Relaxed crystal structures

Lu2NiAs2 (P63/mmc), relaxed in r2SCAN:
{"group": "P6_3/mmc", "cell": {"a": 4.022, "c": 13.818}, "sites": [["Lu", "4f", "1/3", "2/3", 0.6173], ["Ni", "2b", 0, 0, 0.25], ["As", "2a", 0, 0, 0], ["As", "2c", "1/3", "2/3", 0.25]]}

Rb2NiAs2 (Cmcm), relaxed in r2SCAN:
{"group": "Cmcm", "cell": {"a": 6.885, "b": 14.238, "c": 5.925}, "sites": [["Rb", "4c", 0, 0.4074, 0.25], ["Rb", "4c", 0, 0.7913, 0.25], ["Ni", "4a", 0, 0, 0], ["As", "8g", 0.1753, 0.0957, 0.25]]}

Rb2NiAs2 (I4/m), relaxed in r2SCAN:
{"group": "I4/m", "cell": {"a": 13.469, "c": 7.414}, "sites": [["Rb", "8h", 0.7324, 0.6049, 0], ["Rb", "8h", 0.3505, 0.1155, 0], ["Ni", "8h", 0.1274, 0.0518, 0], ["As", "16i", 0.0818, 0.1936, 0.1628]]}
